Relaxed structures: RbLiZnS2

In RbLiZnS2, a fraction x of the Rb atoms was replaced by Cs. Every composition used one cell of 10 atoms with 2 of these sites, and the atoms and the lattice relaxed.

RbLiZnS2 (C2/c), relaxed in LDA (GPAW):
{"group": "C2/c", "cell": {"a": 7.415, "b": 10.822, "c": 6.217, "beta": 123.48}, "sites": [["Li", "4e", 0, 0.2435, 0.25], ["Rb", "4e", 0, 0.1255, 0.75], ["S", "8f", 0.1851, 0.3803, 0.6198], ["Zn", "4e", 0, 0.4963, 0.75]]}

RbLiZnS2 (C2/c), relaxed in r2SCAN+SOC (our DFT code):
{"group": "C2/c", "cell": {"a": 7.532, "b": 11.177, "c": 6.327, "beta": 123.05}, "sites": [["Li", "4e", 0, 0.2436, 0.25], ["Rb", "4e", 0, 0.1253, 0.75], ["S", "8f", 0.1828, 0.3808, 0.6155], ["Zn", "4e", 0, 0.4956, 0.75]]}

RbLiZnS2 (C2/c), relaxed in mBEEF (VASP):
{"group": "C2/c", "cell": {"a": 7.607, "b": 11.15, "c": 6.337, "beta": 122.84}, "sites": [["Li", "4e", 0, 0.2454, 0.25], ["Rb", "4e", 0, 0.1253, 0.75], ["S", "8f", 0.1832, 0.3799, 0.6127], ["Zn", "4e", 0, 0.4909, 0.75]]}

RbLiZnS2 (C2/c), relaxed in HSE06 (VASP):
{"group": "C2/c", "cell": {"a": 7.616, "b": 11.15, "c": 6.359, "beta": 123.31}, "sites": [["Li", "4e", 0, 0.2433, 0.25], ["Rb", "4e", 0, 0.1254, 0.75], ["S", "8f", 0.1831, 0.3804, 0.6161], ["Zn", "4e", 0, 0.495, 0.75]]}

RbLiZnS2 (C2/c), relaxed in optB88-vdW (CP2K):
{"group": "C2/c", "cell": {"a": 7.585, "b": 11.126, "c": 6.417, "beta": 123.83}, "sites": [["Li", "4e", 0, 0.2423, 0.25], ["Rb", "4e", 0, 0.1253, 0.75], ["S", "8f", 0.1839, 0.3784, 0.6202], ["Zn", "4e", 0, 0.4993, 0.75]]}

CsRbLi2Zn2S4 (C2), relaxed in PBEsol (our DFT code):
{"group": "C2", "cell": {"a": 7.376, "b": 11.272, "c": 6.303, "beta": 121.81}, "sites": [["Cs", "2b", 0, 0.1265, 0.5], ["Li", "2a", 0, 0.2445, 0], ["Li", "2b", 0, 0.7549, 0.5], ["Rb", "2a", 0, 0.8763, 0], ["S", "4c", 0.1803, 0.6184, 0.8571], ["S", "4c", 0.181, 0.3809, 0.3578], ["Zn", "2a", 0, 0.504, 0], ["Zn", "2b", 0, 0.4951, 0.5]]}

CsRbLi2Zn2S4 (C2), relaxed in LDA (GPAW):
{"group": "C2", "cell": {"a": 7.251, "b": 11.126, "c": 6.216, "beta": 121.77}, "sites": [["Cs", "2b", 0, 0.1269, 0.5], ["Li", "2a", 0, 0.2445, 0], ["Li", "2b", 0, 0.7549, 0.5], ["Rb", "2a", 0, 0.8759, 0], ["S", "4c", 0.1811, 0.6185, 0.858], ["S", "4c", 0.1819, 0.3809, 0.3589], ["Zn", "2a", 0, 0.5035, 0], ["Zn", "2b", 0, 0.4956, 0.5]]}

CsRbLi2Zn2S4 (C2), relaxed in r2SCAN+SOC (our DFT code):
{"group": "C2", "cell": {"a": 7.407, "b": 11.455, "c": 6.341, "beta": 121.51}, "sites": [["Cs", "2b", 0, 0.1268, 0.5], ["Li", "2a", 0, 0.2444, 0], ["Li", "2b", 0, 0.7551, 0.5], ["Rb", "2a", 0, 0.8761, 0], ["S", "4c", 0.1786, 0.6179, 0.8543], ["S", "4c", 0.1795, 0.3814, 0.3552], ["Zn", "2a", 0, 0.5043, 0], ["Zn", "2b", 0, 0.4948, 0.5]]}

CsRbLi2Zn2S4 (C2), relaxed in mBEEF (VASP):
{"group": "C2", "cell": {"a": 7.502, "b": 11.414, "c": 6.402, "beta": 122.32}, "sites": [["Cs", "2b", 0, 0.1266, 0.5], ["Li", "2a", 0, 0.2428, 0], ["Li", "2b", 0, 0.7572, 0.5], ["Rb", "2a", 0, 0.8746, 0], ["S", "4c", 0.1771, 0.6196, 0.8544], ["S", "4c", 0.1779, 0.3799, 0.3552], ["Zn", "2a", 0, 0.5046, 0], ["Zn", "2b", 0, 0.4952, 0.5]]}

CsRbLi2Zn2S4 (C2), relaxed in HSE06 (VASP):
{"group": "C2", "cell": {"a": 7.497, "b": 11.412, "c": 6.373, "beta": 121.87}, "sites": [["Cs", "2b", 0, 0.1267, 0.5], ["Li", "2a", 0, 0.2444, 0], ["Li", "2b", 0, 0.7552, 0.5], ["Rb", "2a", 0, 0.8757, 0], ["S", "4c", 0.1791, 0.6185, 0.8556], ["S", "4c", 0.18, 0.3809, 0.3565], ["Zn", "2a", 0, 0.5049, 0], ["Zn", "2b", 0, 0.4943, 0.5]]}

CsRbLi2Zn2S4 (C2), relaxed in optB88-vdW (CP2K):
{"group": "C2", "cell": {"a": 7.441, "b": 11.436, "c": 6.431, "beta": 122.26}, "sites": [["Cs", "2b", 0, 0.1263, 0.5], ["Li", "2a", 0, 0.2434, 0], ["Li", "2b", 0, 0.7563, 0.5], ["Rb", "2a", 0, 0.8753, 0], ["S", "4c", 0.1791, 0.6206, 0.8583], ["S", "4c", 0.1801, 0.3791, 0.3593], ["Zn", "2a", 0, 0.5003, 0], ["Zn", "2b", 0, 0.4991, 0.5]]}

CsLiZnS2 (C2/c), relaxed in PBEsol (our DFT code):
{"group": "C2/c", "cell": {"a": 7.288, "b": 11.462, "c": 6.316, "beta": 120.74}, "sites": [["Cs", "4e", 0, 0.1258, 0.75], ["Li", "4e", 0, 0.2452, 0.25], ["S", "8f", 0.1778, 0.3818, 0.5998], ["Zn", "4e", 0, 0.4951, 0.75]]}

CsLiZnS2 (C2/c), relaxed in LDA (GPAW):
{"group": "C2/c", "cell": {"a": 7.158, "b": 11.329, "c": 6.228, "beta": 120.61}, "sites": [["Cs", "4e", 0, 0.1261, 0.75], ["Li", "4e", 0, 0.2451, 0.25], ["S", "8f", 0.1785, 0.3818, 0.6001], ["Zn", "4e", 0, 0.4955, 0.75]]}

CsLiZnS2 (C2/c), relaxed in mBEEF (VASP):
{"group": "C2/c", "cell": {"a": 7.446, "b": 11.587, "c": 6.443, "beta": 121.44}, "sites": [["Cs", "4e", 0, 0.1265, 0.75], ["Li", "4e", 0, 0.2434, 0.25], ["S", "8f", 0.174, 0.3807, 0.5974], ["Zn", "4e", 0, 0.4953, 0.75]]}

CsLiZnS2 (C2/c), relaxed in HSE06 (VASP):
{"group": "C2/c", "cell": {"a": 7.427, "b": 11.599, "c": 6.391, "beta": 120.82}, "sites": [["Cs", "4e", 0, 0.1261, 0.75], ["Li", "4e", 0, 0.2454, 0.25], ["S", "8f", 0.1767, 0.3818, 0.5986], ["Zn", "4e", 0, 0.4944, 0.75]]}
